Relaxed structures from a DFT study of O on Se's site beside a vacancy of Se in the same plane in free-standing monolayer 2H-MoSe2

They can include metastable forms and reference structures, such as a clean host or a free molecule. Learned potentials proposed many of the starting structures, and made any amorphous part.

A slab (Mo36OSe70, charge +2), relaxed in r2SCAN+rVV10:
107
Lattice="19.822 0 0 -9.911 17.1663 0 0 0 19" pbc="T T F"
Se -0.016 1.888 7.646
Se -1.669 4.747 7.787
Se 3.308 1.926 7.91
Se 16.552 1.918 7.883
Se 1.646 4.78 7.871
Se 14.867 4.793 7.93
Se -3.318 7.607 7.916
Se 0.011 7.615 7.896
Se -8.266 16.195 7.92
Se 8.265 16.209 7.934
Se 6.613 1.92 7.998
Se 9.914 1.919 8.019
Se 13.235 1.927 7.993
Se 4.942 4.781 8.001
Se 8.255 4.781 8.034
Se 11.566 4.774 8.02
Se 3.309 7.618 8.003
Se 6.607 7.625 8.04
Se 9.9 7.625 8.04
Se 13.203 7.63 8.005
Se -4.965 10.479 7.994
Se -1.648 10.495 7.972
Se 1.666 10.478 8
Se 4.954 10.479 8.031
Se 8.254 10.484 8.036
Se 11.56 10.48 8.019
Se -6.61 13.347 7.99
Se -3.296 13.349 7.988
Se 6.617 13.343 8.017
Se 9.9 13.332 7.996
Se 0.008 13.354 7.999
Se 3.314 13.352 8.017
Se -4.948 16.208 7.962
Se -1.641 16.225 8.001
Se 1.668 16.218 8.009
Se 4.962 16.211 7.981
Mo -1.521 2.863 9.428
Mo 0.012 0.117 9.499
Mo 1.511 2.812 9.457
Mo -3.221 5.674 9.513
Mo -0.081 5.655 9.473
Mo 3.276 0.026 9.575
Mo 6.588 0.003 9.643
Mo 13.249 0.026 9.65
Mo 16.552 0.036 9.597
Mo 4.923 2.857 9.632
Mo 14.958 2.891 9.59
Mo 3.241 5.695 9.633
Mo -1.649 8.531 9.578
Mo 1.621 8.539 9.634
Mo -4.929 8.552 9.64
Mo -3.309 11.431 9.639
Mo 0.009 11.43 9.644
Mo -4.953 14.309 9.639
Mo 8.278 14.348 9.647
Mo 11.54 14.32 9.628
Mo 9.927 0.004 9.667
Mo 8.252 2.871 9.677
Mo 11.582 2.864 9.671
Mo 6.579 5.71 9.69
Mo 9.923 5.715 9.695
Mo 13.247 5.726 9.652
Mo 4.944 8.564 9.688
Mo 8.254 8.587 9.702
Mo 11.564 8.577 9.684
Mo 3.301 11.444 9.677
Mo 6.601 11.442 9.691
Mo 9.918 11.443 9.681
Mo -6.606 11.451 9.662
Mo -1.65 14.312 9.653
Mo 1.653 14.305 9.667
Mo 4.98 14.319 9.664
O -0.033 1.949 10.465
Se 3.157 1.935 11.211
Se 16.727 2.027 11.19
Se 1.428 4.64 11.187
Se 15.01 4.77 11.246
Se -3.235 7.524 11.237
Se -0.063 7.489 11.219
Se -8.313 16.306 11.226
Se 8.33 16.331 11.241
Se 6.565 1.906 11.308
Se 9.921 1.91 11.329
Se 13.302 1.945 11.288
Se 4.879 4.741 11.31
Se 8.248 4.764 11.347
Se 11.608 4.763 11.333
Se 3.25 7.582 11.311
Se 13.249 7.619 11.32
Se -1.651 10.432 11.27
Se 1.633 10.448 11.307
Se -4.941 10.466 11.303
Se 4.939 10.483 11.345
Se 11.579 10.496 11.338
Se -3.306 13.344 11.301
Se -0.007 13.338 11.313
Se -6.618 13.383 11.3
Se 3.314 13.365 11.326
Se 6.634 13.386 11.323
Se 9.917 13.384 11.314
Se -5.005 16.235 11.276
Se -1.662 16.222 11.31
Se 1.682 16.225 11.317
Se 5.011 16.262 11.295
Se 6.59 7.615 11.354
Se 9.918 7.624 11.354
Se 8.262 10.503 11.353

A slab (Mo36OSe70, charge +2, net moment 2 μB), relaxed in r2SCAN+rVV10:
107
Lattice="19.822 0 0 -9.911 17.1663 0 0 0 19" pbc="T T F"
Se -0.013 1.878 7.652
Se 3.304 1.923 7.914
Se 16.543 1.912 7.89
Se -1.668 4.746 7.864
Se 1.645 4.781 7.874
Se 14.868 4.796 7.944
Se -3.329 7.613 7.932
Se 0.017 7.623 7.911
Se -8.273 16.195 7.923
Se 8.265 16.2 7.939
Se 6.605 1.919 7.993
Se 9.92 1.923 8.014
Se 13.242 1.923 7.996
Se 4.945 4.785 7.993
Se 8.257 4.775 8.025
Se 11.563 4.776 8.018
Se 3.306 7.614 8.005
Se 6.601 7.626 8.028
Se 9.904 7.631 8.03
Se 13.208 7.628 8.007
Se -4.964 10.487 7.995
Se -1.646 10.487 7.978
Se 1.661 10.483 7.996
Se 4.958 10.483 8.025
Se 8.256 10.481 8.027
Se 11.553 10.482 8.014
Se -6.61 13.345 7.988
Se -3.303 13.348 7.988
Se 3.317 13.348 8.012
Se 6.61 13.344 8.009
Se 9.904 13.339 7.988
Se 0.01 13.356 8.001
Se -4.947 16.213 7.96
Se -1.639 16.22 7.998
Se 1.665 16.22 8.009
Se 4.964 16.215 7.981
Mo -1.516 2.805 9.444
Mo 0.006 0.121 9.51
Mo 1.514 2.819 9.462
Mo -0.046 5.681 9.502
Mo 3.274 0.013 9.578
Mo 6.596 0.005 9.641
Mo 16.557 0.03 9.602
Mo 4.916 2.87 9.627
Mo 14.95 2.9 9.603
Mo -3.252 5.701 9.553
Mo 3.246 5.68 9.637
Mo -1.654 8.528 9.591
Mo -4.942 8.571 9.648
Mo 1.634 8.557 9.64
Mo -3.3 11.432 9.643
Mo 0.004 11.432 9.648
Mo -4.961 14.318 9.637
Mo 8.275 14.328 9.644
Mo 11.549 14.321 9.628
Mo 9.92 0.013 9.664
Mo 13.248 0.016 9.653
Mo 8.249 2.862 9.671
Mo 11.592 2.867 9.668
Mo 6.587 5.715 9.68
Mo 9.914 5.725 9.687
Mo 13.237 5.72 9.662
Mo 4.942 8.57 9.682
Mo 8.249 8.578 9.692
Mo 11.569 8.579 9.681
Mo 3.298 11.437 9.673
Mo 6.611 11.445 9.683
Mo 13.208 11.444 9.66
Mo 9.911 11.453 9.674
Mo -1.656 14.304 9.652
Mo 1.666 14.306 9.664
Mo 4.972 14.324 9.662
O -0.026 1.935 10.485
Se 3.158 1.931 11.21
Se 16.714 2.007 11.201
Se 1.455 4.647 11.205
Se -0.045 7.515 11.235
Se -8.315 16.3 11.23
Se 8.331 16.312 11.243
Se 6.56 1.908 11.304
Se 9.923 1.916 11.325
Se 13.3 1.937 11.294
Se 4.894 4.746 11.309
Se 8.249 4.761 11.338
Se 11.59 4.765 11.331
Se 14.979 4.774 11.267
Se -3.257 7.55 11.259
Se 3.261 7.582 11.308
Se 6.588 7.616 11.348
Se 9.914 7.63 11.347
Se 13.24 7.623 11.323
Se -1.649 10.437 11.28
Se -4.945 10.483 11.308
Se 1.634 10.46 11.314
Se 4.946 10.488 11.338
Se 8.263 10.497 11.343
Se 11.568 10.498 11.333
Se -3.314 13.348 11.302
Se -0.002 13.345 11.31
Se -6.617 13.378 11.299
Se 3.318 13.359 11.325
Se 6.628 13.382 11.321
Se 9.918 13.385 11.313
Se -5 16.242 11.277
Se -1.66 16.218 11.308
Se 1.674 16.226 11.315
Se 5.01 16.256 11.297

A slab (Mo36OSe70, charge +1, net moment 1 μB), relaxed in r2SCAN+rVV10:
107
Lattice="19.822 0 0 -9.911 17.1663 0 0 0 19" pbc="T T F"
Se -0.012 1.876 7.653
Se 3.304 1.923 7.913
Se 16.544 1.911 7.888
Se -1.668 4.747 7.86
Se 1.647 4.782 7.878
Se 14.866 4.795 7.941
Se -3.328 7.616 7.93
Se 0.019 7.622 7.911
Se -8.27 16.195 7.924
Se 8.263 16.197 7.938
Se 6.607 1.921 7.996
Se 9.919 1.92 8.017
Se 13.238 1.924 7.999
Se 4.948 4.783 7.996
Se 8.255 4.776 8.028
Se 11.562 4.777 8.018
Se 3.306 7.616 8.006
Se 6.604 7.628 8.031
Se 9.903 7.628 8.032
Se 13.204 7.629 8.009
Se -4.965 10.486 7.994
Se -1.649 10.488 7.979
Se 1.664 10.485 7.999
Se 4.96 10.48 8.027
Se 8.254 10.48 8.03
Se 11.554 10.482 8.016
Se -6.612 13.344 7.988
Se 3.314 13.348 8.015
Se 6.612 13.343 8.01
Se 9.904 13.333 7.99
Se -3.3 13.35 7.99
Se 0.011 13.353 8.001
Se -4.946 16.21 7.962
Se -1.641 16.22 8
Se 1.665 16.22 8.009
Se 4.963 16.21 7.982
Mo -1.517 2.806 9.441
Mo 0.005 0.117 9.507
Mo 1.516 2.818 9.462
Mo -3.254 5.701 9.547
Mo -0.05 5.68 9.502
Mo 3.276 0.016 9.577
Mo 6.595 0.007 9.641
Mo 16.556 0.032 9.598
Mo 4.914 2.867 9.627
Mo 14.953 2.899 9.6
Mo 3.251 5.682 9.637
Mo -1.65 8.528 9.589
Mo -4.943 8.57 9.646
Mo 1.632 8.556 9.64
Mo -3.305 11.433 9.642
Mo 0.003 11.431 9.647
Mo -4.964 14.313 9.637
Mo 8.276 14.327 9.642
Mo 11.548 14.32 9.627
Mo 9.921 0.007 9.664
Mo 13.248 0.014 9.652
Mo 8.252 2.863 9.672
Mo 11.588 2.871 9.667
Mo 6.587 5.717 9.681
Mo 9.914 5.722 9.687
Mo 13.24 5.719 9.66
Mo 4.943 8.568 9.683
Mo 8.253 8.578 9.694
Mo 11.564 8.581 9.681
Mo 3.304 11.436 9.673
Mo 6.609 11.447 9.683
Mo 9.91 11.447 9.674
Mo 13.212 11.444 9.659
Mo -1.65 14.305 9.652
Mo 1.661 14.309 9.664
Mo 4.973 14.318 9.662
O -0.026 1.932 10.482
Se 3.156 1.93 11.21
Se 16.715 2.007 11.198
Se 1.46 4.649 11.2
Se -0.045 7.513 11.234
Se -8.314 16.3 11.226
Se 8.328 16.31 11.239
Se 6.561 1.909 11.301
Se 9.923 1.912 11.323
Se 13.299 1.937 11.288
Se 4.896 4.744 11.307
Se 8.247 4.761 11.337
Se 11.592 4.766 11.33
Se 14.981 4.772 11.262
Se -3.256 7.55 11.253
Se 3.26 7.583 11.306
Se 6.59 7.618 11.347
Se 9.915 7.627 11.347
Se 13.238 7.624 11.319
Se -1.652 10.437 11.276
Se -4.944 10.48 11.306
Se 1.636 10.461 11.31
Se 4.948 10.485 11.338
Se 8.261 10.498 11.342
Se 11.57 10.499 11.331
Se -3.312 13.35 11.298
Se -0.002 13.343 11.309
Se -6.619 13.378 11.297
Se 3.315 13.359 11.321
Se 6.63 13.382 11.32
Se 9.919 13.381 11.31
Se -5 16.238 11.274
Se -1.663 16.218 11.306
Se 1.676 16.227 11.314
Se 5.01 16.253 11.293

A slab (Mo36OSe70, charge +1, net moment 3 μB), relaxed in r2SCAN+rVV10:
107
Lattice="19.822 0 0 -9.911 17.1663 0 0 0 19" pbc="T T F"
Se 0.043 1.853 7.631
Se 3.319 1.914 7.925
Se 16.509 1.889 7.862
Se -1.658 4.741 7.907
Se 1.654 4.758 7.895
Se -3.331 7.624 7.95
Se 0.02 7.671 7.896
Se -8.255 16.176 7.921
Se 8.262 16.185 7.932
Se 6.61 1.918 8.017
Se 9.92 1.922 8.039
Se 13.235 1.922 8.016
Se 4.949 4.782 8.013
Se 11.562 4.775 8.04
Se 14.866 4.798 7.966
Se 3.305 7.613 8.019
Se 13.207 7.625 8.031
Se -4.963 10.486 8.013
Se -1.649 10.503 7.993
Se 1.664 10.498 8.013
Se 4.958 10.481 8.042
Se 8.255 10.474 8.045
Se 11.555 10.476 8.034
Se -6.604 13.335 8
Se 6.605 13.336 8.018
Se 9.907 13.327 8
Se -3.3 13.354 8.007
Se 0.011 13.364 8.017
Se 3.313 13.35 8.028
Se -4.938 16.21 7.978
Se -1.637 16.221 8.019
Se 1.661 16.222 8.025
Se 4.956 16.207 7.99
Se 8.258 4.773 8.05
Se 6.601 7.623 8.052
Se 9.905 7.625 8.056
Mo -1.549 2.724 9.399
Mo 0.01 0.102 9.488
Mo 1.532 2.785 9.477
Mo -0.035 5.772 9.493
Mo 3.277 0.007 9.588
Mo 16.553 0.035 9.595
Mo 4.918 2.866 9.646
Mo 14.955 2.892 9.616
Mo -3.256 5.718 9.569
Mo 3.242 5.677 9.645
Mo -1.651 8.546 9.604
Mo 1.628 8.565 9.649
Mo -8.265 14.312 9.635
Mo 8.27 14.319 9.646
Mo 6.601 0.003 9.663
Mo 9.921 0.01 9.686
Mo 13.245 0.01 9.666
Mo 8.251 2.861 9.696
Mo 11.59 2.868 9.69
Mo 6.589 5.711 9.702
Mo 9.914 5.72 9.712
Mo 13.237 5.716 9.683
Mo -4.941 8.573 9.668
Mo 4.937 8.571 9.699
Mo 8.25 8.576 9.714
Mo 11.568 8.578 9.703
Mo -3.303 11.44 9.661
Mo 0.004 11.444 9.663
Mo 3.303 11.441 9.689
Mo 6.612 11.443 9.698
Mo 9.909 11.445 9.689
Mo 13.211 11.442 9.677
Mo -4.963 14.314 9.654
Mo -1.652 14.308 9.672
Mo 1.665 14.311 9.682
Mo 4.972 14.32 9.674
O -0.02 1.896 10.472
Se 3.166 1.92 11.229
Se 16.716 1.999 11.228
Se 1.437 4.652 11.196
Se -8.323 16.296 11.231
Se 8.332 16.314 11.233
Se 6.56 1.906 11.325
Se 9.925 1.914 11.347
Se 13.306 1.935 11.305
Se 4.885 4.746 11.325
Se 14.986 4.77 11.281
Se -0.047 7.548 11.267
Se -3.252 7.563 11.277
Se 3.251 7.579 11.317
Se 13.243 7.621 11.343
Se -1.65 10.449 11.292
Se -4.944 10.485 11.326
Se 1.635 10.465 11.325
Se 0 13.35 11.329
Se -6.619 13.377 11.315
Se -3.314 13.353 11.318
Se 3.32 13.363 11.339
Se 6.629 13.383 11.332
Se 9.916 13.385 11.318
Se -5.002 16.239 11.291
Se -1.659 16.218 11.33
Se 1.678 16.228 11.335
Se 5.021 16.259 11.303
Se 8.246 4.759 11.363
Se 11.593 4.763 11.356
Se 6.583 7.616 11.365
Se 9.915 7.628 11.369
Se 4.946 10.487 11.354
Se 8.261 10.497 11.361
Se 11.567 10.498 11.351

A slab (Mo36OSe70), relaxed in r2SCAN+rVV10:
107
Lattice="19.822 0 0 -9.911 17.1663 0 0 0 19" pbc="T T F"
Se -0.016 1.887 7.645
Se -1.668 4.746 7.773
Se 3.306 1.921 7.914
Se 16.544 1.919 7.878
Se 1.634 4.779 7.878
Se 14.875 4.792 7.935
Se -3.321 7.607 7.927
Se 0.013 7.613 7.911
Se -8.272 16.199 7.929
Se 8.267 16.2 7.937
Se 6.607 1.92 8.003
Se 9.917 1.919 8.023
Se 13.23 1.919 7.992
Se 4.944 4.783 8.002
Se 8.254 4.776 8.038
Se 11.563 4.777 8.02
Se 3.305 7.615 8.008
Se 6.602 7.627 8.044
Se 9.902 7.628 8.044
Se 13.203 7.629 8.007
Se -4.963 10.483 7.999
Se -1.649 10.496 7.976
Se 1.662 10.483 8.005
Se 4.958 10.481 8.039
Se 8.253 10.481 8.043
Se 11.555 10.483 8.027
Se -6.613 13.344 7.997
Se 3.315 13.349 8.025
Se 6.611 13.346 8.021
Se 9.905 13.335 8.002
Se -3.301 13.352 7.998
Se 0.011 13.355 8.009
Se -4.946 16.21 7.97
Se -1.642 16.22 8.008
Se 1.664 16.219 8.015
Se 4.966 16.215 7.987
Mo -1.528 2.863 9.409
Mo -0.006 0.129 9.5
Mo 1.513 2.815 9.458
Mo -0.103 5.65 9.481
Mo -3.2 5.668 9.516
Mo 3.275 0.018 9.582
Mo 6.594 0.007 9.649
Mo 16.567 0.047 9.592
Mo 4.912 2.866 9.631
Mo 14.948 2.894 9.587
Mo 3.239 5.684 9.633
Mo -1.651 8.535 9.581
Mo 1.63 8.545 9.636
Mo -4.94 8.556 9.639
Mo -3.303 11.432 9.645
Mo -4.964 14.313 9.644
Mo 8.277 14.333 9.649
Mo 11.548 14.325 9.635
Mo 9.92 0.007 9.671
Mo 13.247 0.017 9.654
Mo 8.251 2.863 9.679
Mo 11.589 2.87 9.668
Mo 6.583 5.715 9.69
Mo 9.917 5.719 9.695
Mo 13.248 5.721 9.651
Mo 4.938 8.566 9.691
Mo 8.253 8.578 9.705
Mo 11.568 8.579 9.687
Mo -6.606 11.443 9.667
Mo 0 11.43 9.651
Mo 3.3 11.436 9.682
Mo 6.608 11.449 9.695
Mo 9.91 11.448 9.685
Mo -1.651 14.306 9.659
Mo 1.661 14.31 9.672
Mo 4.974 14.324 9.67
O -0.036 1.961 10.469
Se 3.151 1.934 11.21
Se 16.723 2.042 11.189
Se 1.425 4.644 11.19
Se 15.015 4.769 11.244
Se -3.235 7.521 11.239
Se -0.065 7.489 11.221
Se -8.324 16.313 11.228
Se 8.328 16.328 11.242
Se 6.558 1.911 11.307
Se 9.926 1.914 11.327
Se 13.305 1.942 11.284
Se 4.88 4.745 11.311
Se 8.247 4.761 11.344
Se 11.607 4.767 11.33
Se 3.248 7.577 11.312
Se 13.25 7.615 11.32
Se -1.652 10.432 11.275
Se 1.629 10.448 11.311
Se -4.938 10.465 11.306
Se 4.943 10.484 11.346
Se 11.574 10.496 11.338
Se -3.312 13.347 11.303
Se -0.002 13.34 11.314
Se -6.62 13.378 11.304
Se 3.315 13.362 11.328
Se 6.63 13.39 11.328
Se 9.917 13.387 11.317
Se -5.003 16.24 11.279
Se -1.663 16.218 11.313
Se 1.679 16.23 11.319
Se 5.022 16.27 11.293
Se 6.585 7.616 11.355
Se 9.92 7.625 11.354
Se 8.26 10.499 11.354

A slab (Mo36OSe70, net moment 2 μB), relaxed in r2SCAN+rVV10:
107
Lattice="19.822 0 0 -9.911 17.1663 0 0 0 19" pbc="T T F"
Se 0.043 1.851 7.631
Se 3.312 1.92 7.934
Se 16.511 1.89 7.866
Se -1.662 4.742 7.896
Se 1.65 4.764 7.907
Se -3.329 7.625 7.949
Se 0.021 7.657 7.909
Se -8.253 16.178 7.923
Se 8.26 16.185 7.933
Se 6.61 1.919 8.02
Se 9.919 1.919 8.041
Se 13.233 1.923 8.018
Se 4.947 4.779 8.019
Se 11.563 4.775 8.042
Se 14.866 4.795 7.966
Se 3.302 7.613 8.027
Se 13.205 7.626 8.033
Se -4.963 10.486 8.013
Se -1.65 10.502 7.995
Se 1.664 10.495 8.017
Se 4.956 10.478 8.046
Se 8.252 10.475 8.049
Se 11.556 10.477 8.036
Se -6.606 13.338 8.004
Se 3.311 13.35 8.033
Se 6.606 13.337 8.021
Se 9.907 13.325 8.001
Se -3.298 13.354 8.009
Se 0.011 13.36 8.02
Se -4.939 16.209 7.98
Se -1.64 16.222 8.024
Se 1.662 16.222 8.028
Se 4.954 16.204 7.992
Se 8.255 4.774 8.056
Se 6.601 7.623 8.056
Se 9.903 7.624 8.057
Mo -1.54 2.733 9.396
Mo 0.011 0.096 9.487
Mo 1.52 2.79 9.484
Mo -0.052 5.752 9.504
Mo 3.28 0.008 9.59
Mo 16.55 0.035 9.593
Mo 14.955 2.89 9.615
Mo -3.252 5.719 9.565
Mo -1.649 8.547 9.604
Mo 8.275 14.32 9.645
Mo 11.551 14.314 9.636
Mo 6.596 0.005 9.665
Mo 9.921 0.007 9.688
Mo 13.247 0.011 9.668
Mo 4.919 2.863 9.65
Mo 8.253 2.86 9.698
Mo 11.587 2.869 9.69
Mo 3.248 5.68 9.653
Mo 6.584 5.714 9.706
Mo 9.915 5.719 9.713
Mo 13.24 5.717 9.682
Mo -4.94 8.571 9.666
Mo 1.625 8.567 9.654
Mo 4.938 8.568 9.703
Mo 8.252 8.576 9.716
Mo 11.565 8.579 9.703
Mo -6.608 11.442 9.677
Mo -3.305 11.44 9.66
Mo 0.004 11.44 9.665
Mo 3.303 11.44 9.691
Mo 6.606 11.445 9.699
Mo 9.91 11.444 9.69
Mo -4.961 14.312 9.655
Mo -1.65 14.307 9.673
Mo 1.66 14.312 9.684
Mo 4.972 14.318 9.675
O -0.022 1.89 10.473
Se 3.161 1.922 11.23
Se 16.722 2.001 11.223
Se 1.444 4.656 11.201
Se -8.322 16.296 11.231
Se 8.329 16.315 11.231
Se 6.562 1.906 11.327
Se 9.926 1.91 11.348
Se 13.305 1.936 11.303
Se 4.888 4.743 11.33
Se 14.989 4.77 11.277
Se -0.05 7.542 11.268
Se -3.249 7.563 11.276
Se 3.25 7.581 11.322
Se 13.242 7.622 11.34
Se -1.653 10.448 11.292
Se -4.943 10.482 11.325
Se 1.636 10.466 11.327
Se 11.57 10.499 11.349
Se 0 13.347 11.33
Se -6.621 13.378 11.312
Se -3.312 13.353 11.317
Se 3.317 13.363 11.338
Se 6.632 13.385 11.331
Se 9.916 13.383 11.318
Se -5.003 16.236 11.292
Se -1.662 16.218 11.329
Se 1.68 16.228 11.335
Se 5.021 16.257 11.302
Se 8.246 4.76 11.362
Se 11.596 4.764 11.354
Se 6.585 7.618 11.367
Se 9.915 7.627 11.369
Se 4.946 10.486 11.355
Se 8.259 10.499 11.359

A slab (Mo36OSe70, charge +1, net moment 1 μB), relaxed in HSE06:
107
Lattice="19.6876 0 0 -9.8438 17.05 0 0 0 19" pbc="T T F"
Se -0.017 1.861 7.67
Se 3.278 1.91 7.92
Se 16.433 1.895 7.894
Se -1.654 4.712 7.887
Se 1.638 4.751 7.883
Se 14.764 4.763 7.944
Se -3.307 7.564 7.933
Se 0.022 7.571 7.914
Se -8.214 16.086 7.927
Se 8.208 16.088 7.939
Se 6.562 1.907 7.995
Se 9.852 1.906 8.014
Se 13.148 1.91 7.999
Se 4.917 4.75 7.993
Se 8.2 4.743 8.025
Se 11.484 4.744 8.015
Se 3.285 7.564 8.004
Se 6.56 7.576 8.027
Se 9.837 7.576 8.029
Se 13.115 7.577 8.008
Se -4.931 10.416 7.994
Se -1.638 10.415 7.981
Se 1.652 10.415 7.997
Se 4.926 10.41 8.022
Se 8.199 10.41 8.025
Se 11.477 10.412 8.013
Se 9.838 13.244 7.988
Se -6.568 13.254 7.988
Se -3.278 13.259 7.991
Se 0.009 13.262 8
Se 3.29 13.257 8.012
Se 6.568 13.253 8.006
Se -4.913 16.101 7.964
Se -1.632 16.109 8
Se 1.652 16.11 8.006
Se 4.928 16.098 7.98
Mo 0.003 0.11 9.507
Mo -1.51 2.771 9.451
Mo 1.504 2.802 9.466
Mo -3.245 5.669 9.547
Mo -0.034 5.652 9.503
Mo 3.253 0.015 9.576
Mo 6.549 0.006 9.635
Mo 13.157 0.011 9.643
Mo 16.44 0.026 9.594
Mo 4.882 2.85 9.62
Mo 14.85 2.88 9.597
Mo 3.235 5.644 9.628
Mo -4.91 8.512 9.639
Mo -1.639 8.467 9.587
Mo 1.623 8.499 9.632
Mo -3.283 11.356 9.636
Mo 0.004 11.353 9.64
Mo -4.93 14.216 9.63
Mo -1.64 14.207 9.644
Mo 8.221 14.227 9.633
Mo 11.468 14.224 9.621
Mo 9.853 0.007 9.655
Mo 8.196 2.843 9.662
Mo 11.508 2.851 9.658
Mo 6.544 5.679 9.67
Mo 9.847 5.683 9.677
Mo 13.148 5.68 9.652
Mo 4.911 8.511 9.672
Mo 8.198 8.521 9.682
Mo 11.486 8.523 9.671
Mo 3.282 11.358 9.663
Mo 6.565 11.369 9.672
Mo 9.843 11.369 9.664
Mo 13.123 11.367 9.651
Mo 1.649 14.211 9.655
Mo 4.939 14.22 9.651
O -0.025 1.914 10.481
Se 3.139 1.917 11.2
Se 16.585 1.976 11.192
Se 1.469 4.626 11.194
Se -3.238 7.506 11.246
Se -0.038 7.473 11.227
Se -8.256 16.185 11.218
Se 8.269 16.192 11.229
Se 6.518 1.897 11.287
Se 9.855 1.899 11.307
Se 13.205 1.922 11.273
Se 4.868 4.714 11.294
Se 8.192 4.73 11.32
Se 11.511 4.734 11.315
Se 14.868 4.74 11.254
Se 3.243 7.534 11.292
Se 6.547 7.567 11.329
Se 9.848 7.576 11.33
Se 13.146 7.573 11.305
Se -4.913 10.41 11.293
Se -1.64 10.367 11.262
Se 1.627 10.392 11.295
Se 4.916 10.414 11.32
Se 8.205 10.426 11.325
Se 11.49 10.427 11.315
Se -6.576 13.286 11.283
Se -3.289 13.259 11.284
Se -0.001 13.252 11.294
Se 3.293 13.267 11.304
Se 6.585 13.289 11.303
Se 9.85 13.288 11.295
Se -4.964 16.127 11.262
Se -1.651 16.108 11.291
Se 1.663 16.116 11.299
Se 4.972 16.137 11.279

A slab (Mo36OSe70), relaxed in HSE06:
107
Lattice="19.6876 0 0 -9.8438 17.05 0 0 0 19" pbc="T T F"
Se -0.021 1.876 7.66
Se -1.655 4.713 7.784
Se 3.281 1.908 7.92
Se 16.435 1.906 7.882
Se 1.622 4.749 7.882
Se 14.776 4.761 7.938
Se -3.298 7.552 7.931
Se 0.014 7.56 7.914
Se -8.218 16.091 7.935
Se 8.212 16.092 7.942
Se 6.562 1.907 8.003
Se 9.849 1.906 8.022
Se 13.14 1.906 7.992
Se 8.198 4.744 8.037
Se 11.485 4.745 8.02
Se 4.911 4.751 8.002
Se 3.283 7.563 8.009
Se 6.559 7.576 8.042
Se 9.836 7.577 8.042
Se 13.115 7.577 8.009
Se -4.929 10.411 8.001
Se -1.638 10.424 7.977
Se 1.651 10.412 8.006
Se 4.925 10.411 8.038
Se 8.198 10.411 8.042
Se 11.477 10.412 8.027
Se 9.838 13.245 8.002
Se -6.569 13.254 7.999
Se -3.279 13.261 7.999
Se 0.01 13.264 8.009
Se 3.292 13.259 8.025
Se 6.567 13.256 8.021
Se -4.913 16.1 7.973
Se -1.632 16.11 8.009
Se 1.651 16.109 8.014
Se 4.933 16.105 7.988
Mo -1.522 2.842 9.413
Mo -0.008 0.127 9.501
Mo 1.502 2.799 9.459
Mo -3.179 5.628 9.514
Mo -0.099 5.615 9.48
Mo 3.253 0.017 9.58
Mo 6.549 0.006 9.643
Mo 13.156 0.016 9.646
Mo 16.453 0.045 9.589
Mo 4.879 2.849 9.625
Mo 14.845 2.875 9.581
Mo 3.22 5.646 9.628
Mo 13.159 5.683 9.645
Mo -4.906 8.497 9.634
Mo -1.639 8.477 9.576
Mo 1.62 8.488 9.63
Mo -3.28 11.354 9.639
Mo 0 11.353 9.644
Mo -4.93 14.216 9.639
Mo 8.221 14.235 9.643
Mo 11.468 14.228 9.63
Mo 9.852 0.007 9.663
Mo 8.195 2.843 9.671
Mo 11.51 2.85 9.66
Mo 6.539 5.677 9.681
Mo 9.85 5.681 9.687
Mo 4.906 8.508 9.683
Mo 8.198 8.521 9.697
Mo 11.49 8.521 9.68
Mo -6.561 11.365 9.661
Mo 3.278 11.358 9.674
Mo 6.564 11.371 9.687
Mo 9.843 11.371 9.678
Mo -1.64 14.208 9.652
Mo 1.649 14.213 9.664
Mo 4.94 14.227 9.662
O -0.038 1.952 10.463
Se 3.132 1.922 11.2
Se 16.599 2.023 11.181
Se 1.423 4.618 11.182
Se 14.911 4.736 11.233
Se -0.065 7.441 11.212
Se -3.211 7.469 11.228
Se -8.267 16.2 11.219
Se 8.269 16.214 11.233
Se 6.514 1.899 11.293
Se 9.859 1.901 11.311
Se 13.212 1.929 11.27
Se 4.85 4.714 11.298
Se 8.192 4.729 11.328
Se 11.528 4.735 11.315
Se 3.228 7.527 11.299
Se 6.542 7.565 11.34
Se 9.853 7.573 11.339
Se 13.16 7.563 11.307
Se -4.904 10.393 11.293
Se -1.641 10.361 11.262
Se 1.618 10.378 11.298
Se 4.911 10.413 11.331
Se 8.205 10.428 11.339
Se 11.495 10.425 11.324
Se -0.002 13.25 11.3
Se -6.576 13.287 11.291
Se -3.289 13.256 11.29
Se 3.293 13.271 11.313
Se 6.585 13.298 11.314
Se 9.85 13.295 11.304
Se -4.967 16.129 11.268
Se -1.651 16.108 11.299
Se 1.667 16.119 11.304
Se 4.985 16.158 11.28
